AgTl2AsTe2 (I-4m2)

This crystal was derived from AgIn2AsTe2 (I-4m2; itself a constructed crystal) by replacing In by Tl.

r2SCAN: meta-GGA DFT (our DFT code), gave the structure
HSE06: hybrid DFT (our DFT code), relaxed for itself
PBEsol: plane-wave DFT (our DFT code), relaxed for itself
PET-MAD-S 1.6: machine-learned potential, relaxed for itself

Computing times, on virtual CPUs of a shared AMD EPYC server
Method | k-points | One run
r2SCAN (our DFT code) | 9×9×9 | 2.5 min on 1 CPU
r2SCAN (VASP) | 9×9×9 | not given
PBEsol (our DFT code) | 9×9×9 | 82 s on 1 CPU
mBEEF (VASP) | 9×9×9 | not given
r2SCAN+SOC (our DFT code) | 9×9×9 | 2.2 min on 2 CPUs
HSE12s (our DFT code) | 9×9×9 | 74 s on 16 CPUs
HSE06 (our DFT code) | 9×9×9 | 77 s on 16 CPUs
PET-MAD-S 1.6 | n/a | under 1 s on 1 CPU
One run is the wall time to compute the 6-atom cell from scratch, at fixed geometry with those k-points, plus any analysis of its bands, orbitals and charges, which differs between methods.

HSE06 tends to make a metal's bands too wide and its moments too large, so a GGA is often nearer to measurement. The density of states is a broadened average over interpolated bands, and can be 20% or more from the value at the Fermi level itself.

The crystal is tetragonal (I-4m2). Its primitive cell in fractional coordinates:
a, b, c = 4.563, 4.563, 10.246 Å; α, β, γ = 102.87°, 77.13°, 90°
As 0.25 0.25 0.5
Ag 0 0 0
Tl 0.3274 0.6726 0.3451
Tl 0.6726 0.3274 0.6549
Te 0.5807 0.9193 0.8386
Te 0.9193 0.5807 0.1614

At 0 K, r2SCAN finds no imaginary vibration at the zone centre.

Formation energy (eV/atom): r2SCAN gives −0.088, HSE06 gives −0.117, PBEsol gives 0.012, PET-MAD-S 1.6 gives −0.107
Volume per atom (Å³): r2SCAN gives 33.75, HSE06 gives 33.58, PBEsol gives 32.84, PET-MAD-S 1.6 gives 33.66
Bulk modulus (GPa): PBEsol gives 42, PET-MAD-S 1.6 gives 43
Density of states at E_F (states/eV per atom): r2SCAN gives 0.10, HSE06 gives 0.03, PBEsol gives 0.16
Shear modulus (GPa): PBEsol gives 13, PET-MAD-S 1.6 gives 12
Debye temperature from elasticity (K): PBEsol gives 144, PET-MAD-S 1.6 gives 135
Highest phonon at Γ (cm⁻¹): r2SCAN gives 173, PBEsol gives 174, PET-MAD-S 1.6 gives 177

It has no band gap in r2SCAN. It has none in HSE12s or HSE06 either.